Relaxed point defects in CeBN2 (P-1)

Each is one defect in a periodic cell, named by the atoms that it adds and removes. Nearby atoms may have rearranged, and its site needn't be the most stable one. Unless it was free, the lattice is the bulk crystal's, which may come from another functional.

One N vacancy (B24Ce24N47, net moment 0.7 μB), relaxed in r2SCAN:
95
Lattice="2.9896 -3.6729 -7.3552 2.8748 -8.6086 7.36 -1.2521 -22.0853 -7.3503" pbc="T T T"
N 1.685 -23.205 -11.955
B 1.854 -19.097 -11.139
B 2.327 -22.872 -10.689
Ce 1.2 -25.316 -10.545
N 2.342 -18.714 -9.843
N 1.785 -27.539 -9.197
N 2.416 -15.231 -9.162
B 2.309 -23.486 -8.914
Ce 1.254 -20.622 -8.849
B 2.871 -11.175 -8.617
N 3.32 -22.569 -8.266
N 1.729 -24.609 -8.153
Ce 2.902 -17.481 -7.897
N 2.434 -12.352 -7.903
Ce 1.075 -26.658 -6.832
N 2.21 -19.529 -6.788
Ce 1.707 -14.409 -6.767
N 2.896 -7.265 -6.813
Ce 4.015 -32.82 -6.719
N 3.559 -27.691 -6.481
N 0.659 -21.586 -6.474
N 1.305 -9.283 -6.483
B 1.794 -20.72 -6.089
B 2.457 -8.441 -6.099
Ce 2.794 -23.558 -5.98
Ce 3.474 -11.296 -5.87
Ce -0.17 -17.491 -5.712
N 2.228 -16.663 -5.476
N 2.913 -4.407 -5.53
B 2.92 -28.411 -5.359
B 0.644 -9.983 -5.358
B 0.013 -22.291 -5.34
B 3.571 -16.123 -5.308
N 1.651 -25.419 -4.898
N 2.629 -21.134 -4.94
N -0.321 -14.985 -4.945
N 2.283 -13.145 -4.862
N 3.274 -8.851 -4.933
Ce -0.059 -12.618 -4.165
Ce 3.567 -6.487 -4.172
Ce 2.901 -18.775 -4.138
N 3.544 -28.542 -4.023
N 0.619 -22.39 -4.003
N 4.187 -16.184 -3.966
N 1.233 -10.069 -4.006
B 1.824 -21.587 -3.78
B 2.457 -9.293 -3.776
B 2.164 -25.082 -3.59
B 2.798 -12.781 -3.568
N 1.091 -5.891 -3.373
N 3.365 -24.285 -3.344
N 0.385 -18.13 -3.29
N 4.021 -12.003 -3.344
Ce 1.06 -27.886 -3.188
Ce 4.636 -21.75 -3.198
Ce 1.704 -15.568 -3.161
N 2.338 -21.223 -2.486
N 2.974 -8.949 -2.478
N 1.368 -25.558 -2.42
N 4.917 -19.375 -2.417
N 1.986 -13.215 -2.403
B 3.949 -24.371 -1.99
B 1.046 -18.179 -1.982
B 4.632 -12.094 -1.998
B 1.692 -5.965 -2.031
N 1.747 -30 -1.816
N 2.392 -17.678 -1.807
Ce 1.144 -23.079 -1.509
Ce 4.748 -16.913 -1.497
Ce 1.783 -10.786 -1.483
B 2.162 -25.924 -1.21
B 2.812 -13.625 -1.242
N 3.966 -12.779 -0.862
N 1.032 -6.65 -0.89
N 3.3 -25.06 -0.847
Ce 2.896 -19.961 -0.577
Ce 3.544 -7.693 -0.571
Ce 0.605 -1.524 -0.555
N 1.701 -27.073 -0.453
N 2.379 -14.809 -0.54
N 2.141 -21.986 0.557
Ce 1.667 -16.851 0.574
N 2.8 -9.718 0.563
N 1.217 -11.755 0.9
B 1.719 -23.179 1.256
B 2.373 -10.907 1.262
Ce 3.42 -13.759 1.508
N 2.175 -19.116 1.803
N 2.824 -6.836 1.817
N 3.223 -11.327 2.4
N 2.215 -15.608 2.482
Ce 3.468 -8.947 3.19
B 2.43 -11.733 3.581
B 2.741 -15.268 3.777
N 2.964 -11.336 4.856
